Relaxed structures from a DFT study of InP (F-43m); in hydrostatic tension

They can include metastable forms, forms that only their symmetry keeps from distorting, and reference structures, such as a clean host or a free molecule. Many lattices were held, and may come from another functional.

The crystal (InP), relaxed in r2SCAN with its hydrostatic tensile strain held at 0.8%:
{"group": "F-43m", "cell": {"a": 5.954}, "sites": [["In", "4a", 0, 0, 0], ["P", "4d", 0.25, 0.25, 0.75]]}

The crystal (InP), relaxed in r2SCAN with its hydrostatic tensile strain held at 2%:
{"group": "F-43m", "cell": {"a": 6.024}, "sites": [["In", "4a", 0, 0, 0], ["P", "4d", 0.25, 0.25, 0.75]]}

The crystal (InP), relaxed in r2SCAN with its hydrostatic tensile strain held at 4%:
{"group": "F-43m", "cell": {"a": 6.143}, "sites": [["In", "4a", 0, 0, 0], ["P", "4d", 0.25, 0.25, 0.75]]}

The crystal (InP), relaxed in r2SCAN with its hydrostatic tensile strain held at 6%:
{"group": "F-43m", "cell": {"a": 6.261}, "sites": [["In", "4a", 0, 0, 0], ["P", "4d", 0.25, 0.25, 0.75]]}

The crystal (InP), relaxed in r2SCAN with its hydrostatic tensile strain held at 8%:
{"group": "F-43m", "cell": {"a": 6.379}, "sites": [["In", "4a", 0, 0, 0], ["P", "4d", 0.25, 0.25, 0.75]]}

The crystal (InP), relaxed in r2SCAN with its hydrostatic tensile strain held at 10%:
{"group": "F-43m", "cell": {"a": 6.497}, "sites": [["In", "4a", 0, 0, 0], ["P", "4d", 0.25, 0.25, 0.75]]}

The crystal (InP), relaxed in r2SCAN with its hydrostatic tensile strain held at 12%:
{"group": "F-43m", "cell": {"a": 6.615}, "sites": [["In", "4a", 0, 0, 0], ["P", "4d", 0.25, 0.25, 0.75]]}

The crystal (InP), relaxed in r2SCAN with its hydrostatic tensile strain held at 14%:
{"group": "F-43m", "cell": {"a": 6.733}, "sites": [["In", "4a", 0, 0, 0], ["P", "4d", 0.25, 0.25, 0.75]]}

The crystal (InP), relaxed in r2SCAN with its hydrostatic tensile strain held at 16%:
{"group": "F-43m", "cell": {"a": 6.851}, "sites": [["In", "4a", 0, 0, 0], ["P", "4d", 0.25, 0.25, 0.75]]}

The crystal (InP), relaxed in r2SCAN with its hydrostatic tensile strain held at 18%:
{"group": "F-43m", "cell": {"a": 6.969}, "sites": [["In", "4a", 0, 0, 0], ["P", "4d", 0.25, 0.25, 0.75]]}

The crystal (InP), relaxed in PBEsol with its hydrostatic tensile strain held at 0.8%:
{"group": "F-43m", "cell": {"a": 5.926}, "sites": [["In", "4a", 0, 0, 0], ["P", "4d", 0.25, 0.25, 0.75]]}

The crystal (InP), relaxed in PBEsol with its hydrostatic tensile strain held at 2%:
{"group": "F-43m", "cell": {"a": 5.996}, "sites": [["In", "4a", 0, 0, 0], ["P", "4d", 0.25, 0.25, 0.75]]}

The crystal (InP), relaxed in PBEsol with its hydrostatic tensile strain held at 4%:
{"group": "F-43m", "cell": {"a": 6.114}, "sites": [["In", "4a", 0, 0, 0], ["P", "4d", 0.25, 0.25, 0.75]]}

The crystal (InP), relaxed in PBEsol with its hydrostatic tensile strain held at 6%:
{"group": "F-43m", "cell": {"a": 6.232}, "sites": [["In", "4a", 0, 0, 0], ["P", "4d", 0.25, 0.25, 0.75]]}

The crystal (InP), relaxed in PBEsol with its hydrostatic tensile strain held at 8%:
{"group": "F-43m", "cell": {"a": 6.349}, "sites": [["In", "4a", 0, 0, 0], ["P", "4d", 0.25, 0.25, 0.75]]}

The crystal (InP), relaxed in PBEsol with its hydrostatic tensile strain held at 10%:
{"group": "F-43m", "cell": {"a": 6.467}, "sites": [["In", "4a", 0, 0, 0], ["P", "4d", 0.25, 0.25, 0.75]]}

The crystal (InP), relaxed in PBEsol with its hydrostatic tensile strain held at 12%:
{"group": "F-43m", "cell": {"a": 6.584}, "sites": [["In", "4a", 0, 0, 0], ["P", "4d", 0.25, 0.25, 0.75]]}

The crystal (InP), relaxed in PBEsol with its hydrostatic tensile strain held at 14%:
{"group": "F-43m", "cell": {"a": 6.702}, "sites": [["In", "4a", 0, 0, 0], ["P", "4d", 0.25, 0.25, 0.75]]}

The crystal (InP), relaxed in PBEsol with its hydrostatic tensile strain held at 16%:
{"group": "F-43m", "cell": {"a": 6.819}, "sites": [["In", "4a", 0, 0, 0], ["P", "4d", 0.25, 0.25, 0.75]]}

The crystal (InP), relaxed in PBEsol with its hydrostatic tensile strain held at 18%:
{"group": "F-43m", "cell": {"a": 6.937}, "sites": [["In", "4a", 0, 0, 0], ["P", "4d", 0.25, 0.25, 0.75]]}

The crystal (InP), relaxed in RPBE with its hydrostatic tensile strain held at 0.8%:
{"group": "F-43m", "cell": {"a": 6.065}, "sites": [["In", "4a", 0, 0, 0], ["P", "4d", 0.25, 0.25, 0.75]]}

The crystal (InP), relaxed in RPBE with its hydrostatic tensile strain held at 2%:
{"group": "F-43m", "cell": {"a": 6.137}, "sites": [["In", "4a", 0, 0, 0], ["P", "4d", 0.25, 0.25, 0.75]]}

The crystal (InP), relaxed in RPBE with its hydrostatic tensile strain held at 4%:
{"group": "F-43m", "cell": {"a": 6.257}, "sites": [["In", "4a", 0, 0, 0], ["P", "4d", 0.25, 0.25, 0.75]]}

The crystal (InP), relaxed in RPBE with its hydrostatic tensile strain held at 6%:
{"group": "F-43m", "cell": {"a": 6.378}, "sites": [["In", "4a", 0, 0, 0], ["P", "4d", 0.25, 0.25, 0.75]]}

The crystal (InP), relaxed in RPBE with its hydrostatic tensile strain held at 8%:
{"group": "F-43m", "cell": {"a": 6.498}, "sites": [["In", "4a", 0, 0, 0], ["P", "4d", 0.25, 0.25, 0.75]]}

The crystal (InP), relaxed in RPBE with its hydrostatic tensile strain held at 10%:
{"group": "F-43m", "cell": {"a": 6.618}, "sites": [["In", "4a", 0, 0, 0], ["P", "4d", 0.25, 0.25, 0.75]]}

The crystal (InP), relaxed in RPBE with its hydrostatic tensile strain held at 12%:
{"group": "F-43m", "cell": {"a": 6.739}, "sites": [["In", "4a", 0, 0, 0], ["P", "4d", 0.25, 0.25, 0.75]]}

The crystal (InP), relaxed in RPBE with its hydrostatic tensile strain held at 14%:
{"group": "F-43m", "cell": {"a": 6.859}, "sites": [["In", "4a", 0, 0, 0], ["P", "4d", 0.25, 0.25, 0.75]]}

The crystal (InP), relaxed in RPBE with its hydrostatic tensile strain held at 16%:
{"group": "F-43m", "cell": {"a": 6.979}, "sites": [["In", "4a", 0, 0, 0], ["P", "4d", 0.25, 0.25, 0.75]]}

The crystal (InP), relaxed in RPBE with its hydrostatic tensile strain held at 18%:
{"group": "F-43m", "cell": {"a": 7.1}, "sites": [["In", "4a", 0, 0, 0], ["P", "4d", 0.25, 0.25, 0.75]]}
